Relaxed structures from a DFT study of the ligand transfer O* + SOCl2 → O-SOCl* + Cl*, which hands Cl to a top Ga atom (originally bonded to 3 O) on bare β-Ga2O3(010)

They can include metastable forms and reference structures, such as a clean host or a free molecule. Learned potentials proposed many of the starting structures, and made any amorphous part.

A slab (Cl2Ga48O73S), relaxed in r2SCAN+rVV10 with the first 40 atoms held:
124
Lattice="11.595 0 0 -2.9132 11.8541 0 0 0 25" pbc="T T F"
O 1.456 0.069 6.014
O 7.253 0.069 6.014
O 1.499 3.641 6.036
O 7.296 3.641 6.036
O 4.134 3.983 6
O 9.931 3.983 6
O -1.263 7.878 6.001
O 4.535 7.878 6.001
O 1.372 8.219 6.035
O 7.17 8.219 6.035
O 1.416 11.791 6.014
O 7.213 11.791 6.014
Ga 1.415 1.8 6.404
Ga 7.213 1.8 6.404
Ga -0.049 4.481 6.366
Ga 5.748 4.481 6.366
Ga 2.92 7.38 6.366
Ga 8.718 7.38 6.366
Ga 1.456 10.06 6.404
Ga 7.253 10.06 6.404
Ga 4.34 0.983 7.488
Ga 10.137 0.983 7.488
Ga 3.006 4.064 7.471
Ga 8.803 4.064 7.471
Ga -0.135 7.796 7.471
Ga 5.663 7.796 7.471
Ga -1.469 10.877 7.488
Ga 4.329 10.877 7.488
O 0.099 5.854 7.574
O 5.896 5.854 7.574
O 2.772 6.006 7.574
O 8.57 6.006 7.574
O 0.068 2.008 7.723
O 5.866 2.008 7.723
O 2.818 2.07 7.684
O 8.616 2.07 7.684
O 0.053 9.79 7.684
O 5.85 9.79 7.684
O 2.803 9.852 7.723
O 8.6 9.852 7.723
O 4.191 4.066 9.048
O 9.994 4.083 9.046
O -1.323 7.797 9.04
O 4.463 7.783 9.041
O 4.291 0.006 9.094
O 10.092 0.021 9.119
O 1.555 3.877 9.142
O 7.368 3.87 9.109
O 1.325 7.992 9.14
O 7.092 7.987 9.11
O -1.445 11.849 9.105
O 4.384 11.84 9.11
Ga 7.128 1.892 9.246
Ga 0.012 4.935 9.203
Ga 5.815 4.899 9.18
Ga 2.852 6.918 9.203
Ga 8.654 6.955 9.175
Ga 7.331 9.97 9.206
Ga 1.325 1.901 9.262
Ga 1.541 9.963 9.269
Ga 3.022 3.991 10.54
Ga 8.808 4.036 10.528
Ga 5.647 7.795 10.506
Ga -0.144 7.883 10.527
Ga 4.312 0.986 10.625
O 2.781 2.058 10.648
O 0.07 9.805 10.612
O 5.884 9.795 10.644
Ga -1.462 10.827 10.617
Ga 10.109 1.011 10.668
O 5.938 1.842 10.742
O 8.574 2.065 10.659
O 2.836 5.895 10.714
O 5.825 5.903 10.691
O 0.077 5.985 10.694
O 8.643 5.95 10.676
O 8.513 9.974 10.729
Ga 4.35 10.89 10.673
O 0.125 1.873 10.755
O 2.731 10.055 10.778
O 10.074 4.024 12.016
O 4.433 7.884 12.019
O 4.243 3.891 12.101
O 7.31 3.909 12.055
O -1.347 7.959 12.08
O 7.208 7.974 12.072
Ga 7.206 9.942 12.139
O 1.447 3.855 12.17
O 1.469 8.062 12.169
O -1.416 11.847 12.218
O 4.212 0.078 12.292
Ga 7.139 1.927 12.32
Ga 5.773 4.938 12.304
Ga -0.015 5.033 12.305
Ga 2.909 6.882 12.31
Ga 8.735 6.903 12.276
O 4.508 11.85 12.26
O 7.166 11.85 12.263
Ga 1.134 1.929 12.404
Ga 1.835 10.009 12.486
Ga 8.742 4.164 13.335
Ga 5.759 7.711 13.327
Ga 4.367 1.563 13.388
Ga 2.873 4.126 13.407
Ga 0.013 7.8 13.375
O 8.618 2.364 13.634
Ga -1.083 10.802 13.607
Ga 10.004 1.198 13.709
O 5.989 9.532 13.651
O 5.981 2.03 13.777
O 2.77 2.288 13.792
O 2.891 5.853 13.794
O 8.686 5.885 13.766
O 5.805 5.996 13.77
O 0.029 6.069 13.784
O 0.247 9.636 13.752
O 8.73 9.806 13.772
Ga 4.578 10.747 13.759
O 0.05 1.811 13.881
O 2.988 10.008 13.906
S 8.701 9.966 15.306
Cl 8.778 0.027 15.364
O -1.795 11.001 15.449
Cl -1.994 8.16 15.869
